Relaxed structures: SnTi3O7

In SnTi3O7, one Sn atom in 4 was replaced by Ag or Bi. All runs used one cell of 44 atoms, in which the atoms and the lattice relaxed.

SnTi3O7 (P21/m), relaxed in r2SCAN:
{"group": "P2_1/m", "cell": {"a": 6.562, "b": 3.78, "c": 10.747, "beta": 97.93}, "sites": [["O", "2e", 0.0313, 0.75, 0.4272], ["O", "2e", 0.0685, 0.25, 0.2168], ["O", "2e", 0.1433, 0.75, 0.0194], ["O", "2e", 0.2399, 0.25, 0.8818], ["O", "2e", 0.2519, 0.75, 0.6728], ["O", "2e", 0.3419, 0.25, 0.4505], ["O", "2e", 0.4579, 0.25, 0.1237], ["Sn", "2e", 0.4997, 0.25, 0.6386], ["Ti", "2e", 0.0488, 0.25, 0.3952], ["Ti", "2e", 0.1942, 0.25, 0.065], ["Ti", "2e", 0.2504, 0.75, 0.844]]}

SnTi3O7 (P21/m), relaxed in PBEsol:
{"group": "P2_1/m", "cell": {"a": 6.546, "b": 3.77, "c": 10.704, "beta": 97.86}, "sites": [["O", "2e", 0.0297, 0.75, 0.4266], ["O", "2e", 0.0675, 0.25, 0.2165], ["O", "2e", 0.1425, 0.75, 0.0197], ["O", "2e", 0.2418, 0.25, 0.882], ["O", "2e", 0.2527, 0.75, 0.6725], ["O", "2e", 0.3406, 0.25, 0.4483], ["O", "2e", 0.4572, 0.25, 0.1259], ["Sn", "2e", 0.4984, 0.25, 0.6402], ["Ti", "2e", 0.0491, 0.25, 0.3958], ["Ti", "2e", 0.1935, 0.25, 0.0651], ["Ti", "2e", 0.2497, 0.75, 0.8439]]}

Ag substituting for Sn in SnTi3O7 (P21/m), 1 in 4, spin-polarized, relaxed in r2SCAN:
44
Lattice="0 -7.5054 0 6.5651 -3.7527 0.0498 -1.3765 3.7527 10.6501" pbc="T T T"
O 0.897 -6.568 0.208
O 0.897 -2.813 0.208
Ti 1.166 -4.691 0.695
Ti 1.167 -0.938 0.708
O 4.762 -6.564 1.284
O 4.762 -2.817 1.284
O 2.778 -8.444 1.392
O 2.783 -4.691 1.425
Ti 4.663 -8.444 1.71
Ti 4.657 -4.691 1.677
O 0.072 -4.691 2.25
O 0.064 -0.938 2.295
O 4.444 -8.444 3.534
O 4.354 -4.691 3.571
Sn 2.898 -6.435 4.013
Sn 2.898 -2.946 4.013
Ti -0.224 -4.691 4.177
Ti -0.154 -0.938 4.213
O 1.682 -4.691 4.504
O -0.384 -2.815 4.519
O -0.384 0.938 4.519
O 1.637 -0.938 4.786
O 3.592 -6.58 5.958
O 3.592 -2.801 5.958
O 5.639 -8.444 6.138
O 5.604 -4.691 6.118
Ti 5.428 -6.562 6.502
Ti 5.428 -2.82 6.502
Sn 2.394 -0.938 6.841
Ag 2.353 -4.691 7.025
O 0.741 -2.755 7.167
O 0.741 0.879 7.167
O 5.067 -6.575 8.396
O 5.067 -2.807 8.396
Ti 0.509 -2.826 8.968
Ti 0.509 0.949 8.968
O 2.39 -2.898 9.282
O 2.39 1.022 9.282
O 0.349 -4.691 9.41
O 0.426 -0.938 9.42
Ti 4.003 -6.554 9.978
Ti 4.003 -2.827 9.978
O 4.274 -4.691 10.48
O 4.215 -0.938 10.482

Ag substituting for Sn in SnTi3O7 (P21/m), 1 in 4, spin-polarized, relaxed in PBEsol:
44
Lattice="0 -7.4822 0 6.5424 -3.7411 0.063 -1.3502 3.7411 10.6277" pbc="T T T"
O 0.893 -6.546 0.211
O 0.893 -2.806 0.211
Ti 1.162 -4.676 0.699
Ti 1.159 -0.935 0.712
O 4.737 -6.544 1.295
O 4.737 -2.808 1.295
O 2.762 -8.417 1.428
O 2.767 -4.676 1.453
Ti 4.647 -8.417 1.712
Ti 4.648 -4.676 1.688
O 0.056 -4.676 2.239
O 0.068 -0.935 2.285
O 4.397 -8.417 3.55
O 4.368 -4.676 3.576
Sn 2.92 -6.46 4.007
Sn 2.92 -2.893 4.007
Ti -0.207 -4.676 4.17
Ti -0.163 -0.935 4.199
O 1.67 -4.676 4.457
O -0.385 -2.805 4.505
O -0.385 0.935 4.505
O 1.66 -0.935 4.718
O 3.594 -6.531 5.987
O 3.594 -2.821 5.987
O 5.626 -8.417 6.137
O 5.633 -4.676 6.133
Ti 5.42 -6.541 6.504
Ti 5.42 -2.812 6.504
Ag 2.292 -4.676 6.915
Sn 2.374 -0.935 6.855
O 0.769 -2.765 7.151
O 0.769 0.895 7.151
O 5.076 -6.569 8.399
O 5.076 -2.784 8.399
Ti 0.531 -2.82 8.955
Ti 0.531 0.95 8.955
O 2.406 -2.841 9.271
O 2.406 0.971 9.271
O 0.395 -4.676 9.407
O 0.436 -0.935 9.398
Ti 4.018 -6.539 9.972
Ti 4.018 -2.814 9.972
O 4.271 -4.676 10.467
O 4.247 -0.935 10.484

Bi substituting for Sn in SnTi3O7 (P21/m), 1 in 4, spin-polarized, relaxed in r2SCAN:
44
Lattice="0 -7.583 0 6.5499 -3.7915 0.0111 -1.4354 3.7915 10.6173" pbc="T T T"
O 0.93 -6.632 0.199
O 0.93 -2.846 0.199
Ti 1.169 -4.739 0.691
Ti 1.171 -0.948 0.681
O 2.822 -8.531 1.303
O 4.82 -6.634 1.27
O 2.819 -4.739 1.318
O 4.82 -2.845 1.27
Ti 4.664 -8.531 1.634
Ti 4.671 -4.739 1.664
O 0.143 -4.739 2.321
O 0.144 -0.948 2.311
O 4.403 -8.531 3.486
O 4.426 -4.739 3.506
Sn 2.735 -6.625 3.844
Sn 2.735 -2.854 3.844
Ti -0.328 -4.739 4.171
Ti -0.258 -0.948 4.189
O -0.408 -2.845 4.537
O -0.408 0.949 4.537
O 1.577 -4.739 4.826
O 1.617 -0.948 4.786
O 3.486 -6.594 5.878
O 3.486 -2.885 5.878
O 5.406 -8.531 6.079
O 5.567 -4.739 6.135
Ti 5.391 -6.637 6.441
Ti 5.391 -2.842 6.441
Bi 2.285 -4.739 6.84
Sn 2.427 -0.948 6.753
O 0.71 -3.01 7.123
O 0.71 1.114 7.123
O 4.994 -6.59 8.317
O 4.994 -2.889 8.317
Ti 0.45 -2.842 8.994
Ti 0.45 0.947 8.994
O 2.325 -2.924 9.247
O 2.325 1.029 9.247
O 0.346 -0.948 9.341
O 0.276 -4.739 9.35
Ti 3.956 -6.634 9.947
Ti 3.956 -2.845 9.947
O 4.217 -4.739 10.436
O 4.179 -0.948 10.41

Bi substituting for Sn in SnTi3O7 (P21/m), 1 in 4, spin-polarized, relaxed in PBEsol (doubtful):
44
Lattice="0 -7.5636 0 6.5309 -3.7818 0.0167 -1.4221 3.7818 10.5695" pbc="T T T"
O 0.928 -6.616 0.202
O 0.928 -2.838 0.202
Ti 1.159 -4.727 0.69
Ti 1.16 -0.945 0.683
O 2.807 -8.509 1.318
O 4.803 -6.617 1.272
O 2.805 -4.727 1.332
O 4.803 -2.837 1.272
Ti 4.654 -8.509 1.634
Ti 4.661 -4.727 1.663
O 0.143 -4.727 2.31
O 0.143 -0.945 2.298
O 4.384 -8.509 3.48
O 4.406 -4.727 3.497
Sn 2.741 -6.609 3.809
Sn 2.741 -2.845 3.809
Ti -0.319 -4.727 4.162
Ti -0.253 -0.945 4.181
O -0.412 -2.838 4.51
O -0.412 0.947 4.51
O 1.607 -0.945 4.748
O 1.568 -4.727 4.792
O 3.485 -6.562 5.875
O 3.485 -2.893 5.875
O 5.4 -8.509 6.066
O 5.561 -4.727 6.117
Ti 5.379 -6.62 6.41
Ti 5.379 -2.835 6.41
Sn 2.391 -0.945 6.75
Bi 2.3 -4.727 6.814
O 0.721 -2.981 7.087
O 0.721 1.09 7.087
O 4.991 -6.574 8.291
O 4.991 -2.881 8.291
Ti 0.456 -2.836 8.952
Ti 0.456 0.945 8.952
O 2.332 -2.909 9.195
O 2.332 1.018 9.195
O 0.291 -4.727 9.301
O 0.356 -0.945 9.294
Ti 3.962 -6.617 9.905
Ti 3.962 -2.837 9.905
O 4.214 -4.727 10.389
O 4.181 -0.945 10.364
